Relaxed structures from a DFT study of these cases:
- a 2-atom W cluster on 4H-SiC(0001), with one H on each top Si atom
- a single W adatom on 4H-SiC(0001), with one H on each top Si atom
- a 3-atom W cluster on 4H-SiC(0001), with one H on each top Si atom

They can include metastable forms and reference structures, such as a clean host or a free molecule. Learned potentials proposed many of the starting structures, and made any amorphous part.

A slab (C48H24Si48W3), relaxed in PBEsol with the first 36 atoms held:
123
Lattice="10.6518 0 0 -5.3259 9.2248 0 0 0 29.3" pbc="T T F"
H 0 0 2
H 5.326 0 2
H 2.663 1.537 2
H 7.989 1.537 2
H 0 3.075 2
H 5.326 3.075 2
H -2.663 4.612 2
H 2.663 4.612 2
H 0 6.15 2
H 5.326 6.15 2
H -2.663 7.687 2
H 2.663 7.687 2
C 0 0 3.098
C 5.326 0 3.098
C 2.663 1.537 3.098
C 7.989 1.537 3.098
C 0 3.075 3.098
C 5.326 3.075 3.098
C -2.663 4.612 3.098
C 2.663 4.612 3.098
C 0 6.15 3.098
C 5.326 6.15 3.098
C -2.663 7.687 3.098
C 2.663 7.687 3.098
Si 3.551 0 3.729
Si 8.876 0 3.729
Si 0.888 1.537 3.729
Si 6.214 1.537 3.729
Si -1.775 3.075 3.729
Si 3.551 3.075 3.729
Si 0.888 4.612 3.729
Si 6.214 4.612 3.729
Si -1.775 6.15 3.729
Si 3.551 6.15 3.729
Si -4.438 7.687 3.729
Si 0.888 7.687 3.729
C 3.546 0 5.613
C 8.877 0.001 5.615
C 0.888 1.541 5.619
C 6.215 1.537 5.618
C -1.773 3.076 5.619
C 3.55 3.076 5.619
C 0.885 4.609 5.626
C 6.219 4.609 5.614
C 3.553 6.146 5.611
C -1.774 6.151 5.621
C -4.44 7.691 5.62
C 0.886 7.685 5.615
Si 2.663 1.537 6.247
Si 7.994 1.539 6.248
Si 5.327 3.075 6.245
Si 2.663 4.615 6.249
Si 5.329 6.145 6.237
Si -2.664 7.689 6.249
Si 2.665 7.683 6.234
Si -0.006 9.224 6.237
Si -0.002 0.009 6.251
Si -0.004 3.07 6.263
Si -2.659 4.613 6.25
Si 0.002 6.15 6.255
C -0.002 0.016 8.138
C 2.664 1.537 8.134
C 7.99 1.54 8.133
C 5.327 3.075 8.128
C -2.658 4.613 8.139
C 2.662 4.62 8.137
C 5.332 6.141 8.113
C 0.005 6.152 8.147
C -2.665 7.689 8.134
C 2.67 7.683 8.107
C -0.012 9.223 8.113
C -0.007 3.065 8.166
Si 4.451 7.687 8.73
Si 1.768 9.216 8.721
Si 1.772 0 8.779
Si 4.441 1.537 8.762
Si 9.743 1.526 8.818
Si 1.785 3.077 8.762
Si 7.1 3.076 8.769
Si -0.886 4.617 8.783
Si 4.44 4.613 8.761
Si -3.552 6.152 8.765
Si 1.786 6.166 8.786
Si -0.889 7.691 8.771
C 4.471 7.68 10.584
C 1.754 9.205 10.568
C 4.442 1.541 10.66
C 1.797 3.08 10.65
C 7.085 3.094 10.656
C -0.88 4.626 10.693
C 4.436 4.616 10.662
C -3.549 6.152 10.659
C 1.798 6.183 10.698
C -0.887 7.69 10.67
C -3.541 9.223 10.671
C 9.725 1.534 10.755
Si 0.031 3.093 11.221
Si 5.319 6.162 11.245
Si 5.345 0.005 11.251
Si 2.666 1.532 11.287
Si 7.826 1.508 11.342
Si 5.321 3.081 11.27
Si 2.668 4.63 11.283
Si 7.98 4.616 11.295
Si 0.018 6.173 11.301
Si -2.659 7.687 11.286
Si 2.722 7.763 11.3
Si 5.35 9.151 11.37
H 5.391 0.05 12.783
H 2.664 1.556 12.791
H 0.196 3.037 12.794
H 5.344 3.061 12.788
H 2.673 4.597 12.79
H 7.945 4.671 12.793
H -0.001 6.175 12.804
H 5.256 6.219 12.764
H -2.662 7.676 12.79
W 9.691 1.421 13.117
W 3.446 8.451 13.605
W 7.44 1.078 13.801
H 8.477 2.642 13.892
H 1.761 8.511 14.383
H -0.083 1.605 14.606

A slab (C48H24Si48W3), relaxed in rev-vdW-DF2 with the first 36 atoms held:
123
Lattice="10.6518 0 0 -5.3259 9.2248 0 0 0 29.3" pbc="T T F"
H 0 0 2
H 5.326 0 2
H 2.663 1.537 2
H 7.989 1.537 2
H 0 3.075 2
H 5.326 3.075 2
H -2.663 4.612 2
H 2.663 4.612 2
H 0 6.15 2
H 5.326 6.15 2
H -2.663 7.687 2
H 2.663 7.687 2
C 0 0 3.098
C 5.326 0 3.098
C 2.663 1.537 3.098
C 7.989 1.537 3.098
C 0 3.075 3.098
C 5.326 3.075 3.098
C -2.663 4.612 3.098
C 2.663 4.612 3.098
C 0 6.15 3.098
C 5.326 6.15 3.098
C -2.663 7.687 3.098
C 2.663 7.687 3.098
Si 3.551 0 3.729
Si 8.876 0 3.729
Si 0.888 1.537 3.729
Si 6.214 1.537 3.729
Si -1.775 3.075 3.729
Si 3.551 3.075 3.729
Si 0.888 4.612 3.729
Si 6.214 4.612 3.729
Si -1.775 6.15 3.729
Si 3.551 6.15 3.729
Si -4.438 7.687 3.729
Si 0.888 7.687 3.729
C 3.547 0 5.619
C 8.877 0.001 5.624
C 0.888 1.54 5.626
C 6.215 1.537 5.625
C -1.774 3.075 5.627
C 3.551 3.076 5.625
C 0.885 4.609 5.632
C 6.218 4.61 5.621
C 3.552 6.147 5.618
C -1.774 6.15 5.627
C -4.44 7.691 5.626
C 0.887 7.685 5.622
Si -0.002 0.008 6.263
Si 2.663 1.537 6.258
Si 7.993 1.539 6.262
Si -0.004 3.07 6.274
Si 5.328 3.075 6.257
Si -2.66 4.613 6.262
Si 2.663 4.615 6.26
Si 0.002 6.149 6.265
Si 5.329 6.146 6.25
Si -2.664 7.689 6.259
Si 2.664 7.684 6.25
Si -0.005 9.223 6.251
C 2.663 1.537 8.148
C 5.328 3.075 8.146
C 5.331 6.142 8.131
C -2.666 7.689 8.148
C 2.67 7.685 8.131
C -0.009 9.223 8.133
C -0.002 0.014 8.157
C 7.989 1.539 8.155
C -0.006 3.065 8.183
C -2.658 4.612 8.156
C 2.662 4.62 8.152
C 0.006 6.151 8.162
Si 1.773 0 8.799
Si 4.44 1.538 8.782
Si 9.744 1.526 8.839
Si 1.786 3.077 8.782
Si 7.1 3.075 8.795
Si -0.886 4.617 8.802
Si 4.439 4.613 8.781
Si -3.551 6.152 8.784
Si 1.786 6.165 8.808
Si -0.89 7.688 8.788
Si 4.45 7.686 8.76
Si 1.769 9.218 8.757
C 4.469 7.679 10.622
C 1.753 9.209 10.614
C 1.787 0 10.695
C 4.441 1.542 10.683
C 1.797 3.08 10.676
C 7.088 3.092 10.692
C -0.881 4.625 10.719
C 4.435 4.614 10.684
C -3.548 6.152 10.683
C 1.796 6.181 10.727
C -0.89 7.686 10.69
C 9.728 1.537 10.785
Si 5.333 0 11.283
Si 2.668 1.533 11.317
Si 0.032 3.094 11.254
Si 5.318 3.082 11.302
Si 2.669 4.63 11.315
Si 7.981 4.62 11.327
Si 0.017 6.173 11.333
Si 5.322 6.157 11.278
Si -2.659 7.687 11.315
Si 2.72 7.759 11.346
Si 7.837 1.511 11.395
Si 5.352 9.156 11.403
H 5.328 0.03 12.8
H 2.675 1.555 12.817
H 0.191 3.063 12.812
H 5.319 3.075 12.815
H 2.676 4.595 12.819
H -2.701 4.683 12.821
H -0.005 6.175 12.834
H 5.277 6.187 12.792
H -2.658 7.677 12.816
W 9.724 1.387 13.214
W 3.414 8.427 13.689
W 7.459 1.105 13.886
H 8.522 2.654 13.977
H 1.727 8.536 14.482
H -0.055 1.543 14.716
